Relaxed surfaces of Ru4TiAlSi2 (P4/mmm)

Miller indices refer to the conventional cell with roughly a = 4.2 Å, c = 5.9 Å. A slab's termination, or an adsorbate's site, needn't be the most stable one. Unless it was free, the lattice is the bulk crystal's, which may come from another functional.

A (100) slab (3 Al, 12 Ru, 6 Si and 3 Ti atoms), relaxed in r2SCAN with the first 8 atoms held:
24
Lattice="4.1823 0 0 0 5.917 0 0 0 25.1556" pbc="T T F"
Ti 0 0 11.532
Ru 2.091 1.502 11.532
Si 0 2.958 11.532
Ru 2.091 4.415 11.532
Si 2.091 0 13.623
Ru 0 1.502 13.623
Al 2.091 2.958 13.623
Ru 0 4.415 13.623
Ti 0 0 7.291
Si 0 2.958 7.336
Ru 2.091 1.544 7.435
Ru 2.091 4.373 7.435
Si 2.091 0 9.419
Ru 0 1.478 9.428
Ru 0 4.439 9.428
Al 2.091 2.958 9.487
Ti 0 0 15.733
Ru 2.091 1.51 15.691
Ru 2.091 4.407 15.691
Si 0 2.958 15.787
Si 2.091 0 17.677
Ru 0 1.461 17.778
Ru 0 4.456 17.778
Al 2.091 2.958 17.872

A (112) slab (5 Al, 20 Ru, 10 Si and 5 Ti atoms), relaxed in r2SCAN:
40
Lattice="5.9146 0 0 0 8.3662 0 0 0 23.0985" pbc="T T F"
Ti 0 4.231 7.326
Al 0 8.345 7.32
Ru 1.496 2.086 7.409
Ru 4.419 2.086 7.409
Si 2.957 4.15 7.395
Ru 1.536 6.287 7.436
Ru 4.379 6.287 7.436
Si 2.957 0.046 7.46
Si 0 2.088 9.419
Si 0 6.296 9.4
Ti 2.957 2.1 9.453
Ru 1.461 4.209 9.456
Ru 4.454 4.209 9.456
Al 2.957 6.284 9.485
Ru 1.47 8.354 9.477
Ru 4.444 8.354 9.477
Ti 0 0.003 11.549
Si 2.957 0.003 11.549
Al 0 4.186 11.549
Si 2.957 4.186 11.549
Ru 1.474 6.25 11.535
Ru 4.441 6.25 11.535
Ru 1.474 2.123 11.564
Ru 4.441 2.123 11.564
Ru 1.47 0.019 13.621
Ru 4.444 0.019 13.621
Al 2.957 2.089 13.614
Ru 1.461 4.164 13.643
Ru 4.454 4.164 13.643
Ti 2.957 6.273 13.646
Si 0 2.077 13.699
Si 0 6.285 13.68
Si 2.957 8.327 15.638
Ru 1.536 2.086 15.663
Ru 4.379 2.086 15.663
Si 2.957 4.223 15.703
Ru 1.496 6.286 15.69
Ru 4.419 6.286 15.69
Al 0 0.028 15.779
Ti 0 4.142 15.772

A (113) slab (14 Al, 56 Ru, 28 Si and 14 Ti atoms), relaxed in r2SCAN:
112
Lattice="5.9146 0 0 0 21.328 0 0 0 26.1861" pbc="T T F"
Al 0 20.741 7.515
Si 0 10.124 7.584
Ru 1.558 1.368 7.84
Ru 4.357 1.368 7.84
Ru 1.52 11.956 7.887
Ru 4.395 11.956 7.887
Ti 0 3.246 8.129
Si 0 13.874 8.187
Ti 2.957 14.105 8.182
Si 2.957 3.384 8.261
Ru 1.518 5.346 8.671
Ru 4.397 5.346 8.671
Ru 1.39 15.979 8.667
Ru 4.524 15.979 8.667
Al 0 7.366 8.891
Al 2.957 18.004 8.865
Si 2.957 7.355 9.085
Si 0 18.081 9.06
Ru 1.498 9.388 9.33
Ru 4.416 9.388 9.33
Ru 1.506 20.066 9.356
Ru 4.409 20.066 9.356
Si 0 0.849 9.81
Ti 2.957 0.83 9.807
Ti 0 11.544 9.827
Si 2.957 11.467 9.789
Ru 1.459 2.908 10.258
Ru 4.455 2.908 10.258
Ru 1.492 13.584 10.269
Ru 4.422 13.584 10.269
Si 0 4.962 10.588
Si 2.957 15.633 10.607
Al 2.957 4.938 10.673
Al 0 15.598 10.699
Ru 1.468 6.977 11.045
Ru 4.447 6.977 11.045
Ru 1.492 17.64 11.029
Ru 4.423 17.64 11.029
Si 0 9.016 11.366
Ti 0 19.693 11.392
Si 2.957 19.678 11.448
Ti 2.957 9.027 11.45
Ru 1.477 0.429 11.881
Ru 4.437 0.429 11.881
Ru 1.477 11.093 11.877
Ru 4.437 11.093 11.877
Al 0 2.471 12.285
Si 2.957 2.468 12.288
Si 0 13.146 12.294
Al 2.957 13.135 12.277
Ru 1.475 4.498 12.676
Ru 4.44 4.498 12.676
Ru 1.484 15.168 12.686
Ru 4.43 15.168 12.686
Ti 0 6.566 13.093
Si 2.957 6.566 13.093
Si 0 17.23 13.093
Ti 2.957 17.23 13.093
Ru 1.475 8.634 13.51
Ru 4.44 8.634 13.51
Ru 1.484 19.292 13.5
Ru 4.43 19.292 13.5
Al 0 10.661 13.901
Si 2.957 10.664 13.899
Si 0 21.315 13.892
Al 2.957 21.326 13.909
Ru 1.477 2.039 14.309
Ru 4.437 2.039 14.309
Ru 1.477 12.703 14.306
Ru 4.437 12.703 14.306
Ti 2.957 4.105 14.736
Si 2.957 14.782 14.738
Si 0 4.116 14.82
Ti 0 14.768 14.794
Ru 1.468 6.155 15.141
Ru 4.447 6.155 15.141
Ru 1.492 16.82 15.157
Ru 4.423 16.82 15.157
Al 2.957 8.194 15.513
Al 0 18.862 15.487
Si 0 8.171 15.598
Si 2.957 18.828 15.579
Ru 1.459 10.224 15.929
Ru 4.455 10.224 15.929
Ru 1.492 20.876 15.917
Ru 4.422 20.876 15.917
Ti 0 1.589 16.36
Si 2.957 1.666 16.397
Si 0 12.284 16.376
Ti 2.957 12.302 16.379
Ru 1.506 14.395 16.83
Ru 4.409 14.395 16.83
Ru 1.498 3.744 16.856
Ru 4.416 3.744 16.856
Si 2.957 5.777 17.102
Si 0 16.379 17.126
Al 0 5.766 17.296
Al 2.957 16.456 17.321
Ru 1.518 7.787 17.515
Ru 4.397 7.787 17.515
Ru 1.39 18.481 17.519
Ru 4.524 18.481 17.519
Si 2.957 9.748 17.925
Ti 2.957 20.356 18.004
Si 0 20.586 17.999
Ti 0 9.886 18.058
Ru 1.52 1.176 18.299
Ru 4.395 1.176 18.299
Ru 1.558 11.764 18.346
Ru 4.357 11.764 18.346
Si 0 3.008 18.602
Al 0 13.719 18.672

A (111) slab (8 Al, 32 Ru, 16 Si and 8 Ti atoms), relaxed in r2SCAN:
64
Lattice="5.9146 0 0 0 13.2297 0 0 0 25.2812" pbc="T T F"
Al 0 1.126 7.505
Si 0 7.725 7.672
Ru 1.605 12.519 8.132
Ru 4.309 12.519 8.132
Ru 1.505 5.916 8.16
Ru 4.41 5.916 8.16
Ti 0 10.679 8.544
Ti 2.957 3.892 8.607
Si 0 4.022 8.728
Si 2.957 10.496 8.778
Ru 1.476 2.005 9.3
Ru 4.439 2.005 9.3
Ru 1.499 8.592 9.306
Ru 4.415 8.592 9.306
Al 2.957 0.057 10.04
Si 2.957 6.641 9.955
Si 0 13.202 9.979
Al 0 6.585 10.054
Ru 1.497 4.623 10.68
Ru 4.417 4.623 10.68
Ru 1.459 11.245 10.662
Ru 4.455 11.245 10.662
Si 0 9.241 11.241
Ti 0 2.644 11.273
Si 2.957 2.64 11.328
Ti 2.957 9.266 11.351
Ru 1.475 0.653 11.97
Ru 4.44 0.653 11.97
Ru 1.483 7.255 11.976
Ru 4.431 7.255 11.976
Al 2.957 5.293 12.645
Al 0 11.911 12.636
Si 2.957 11.927 12.628
Si 0 5.278 12.653
Ru 1.483 3.322 13.311
Ru 4.432 3.322 13.311
Ru 1.474 9.95 13.306
Ru 4.44 9.95 13.306
Ti 0 7.938 13.931
Si 0 1.335 13.953
Ti 2.957 1.331 14.008
Si 2.957 7.964 14.04
Ru 1.498 5.959 14.619
Ru 4.417 5.959 14.619
Ru 1.46 12.582 14.601
Ru 4.455 12.582 14.601
Al 0 3.918 15.241
Al 2.957 10.62 15.227
Si 2.957 4.003 15.302
Si 0 10.563 15.326
Ru 1.481 1.969 15.981
Ru 4.433 1.969 15.981
Ru 1.458 8.613 15.975
Ru 4.457 8.613 15.975
Si 0 6.709 16.503
Si 2.957 13.183 16.553
Ti 0 0.083 16.674
Ti 2.957 6.526 16.737
Ru 1.352 4.686 17.149
Ru 4.563 4.686 17.149
Ru 1.453 11.288 17.121
Ru 4.462 11.288 17.121
Si 2.957 9.48 17.609
Al 2.957 2.849 17.776
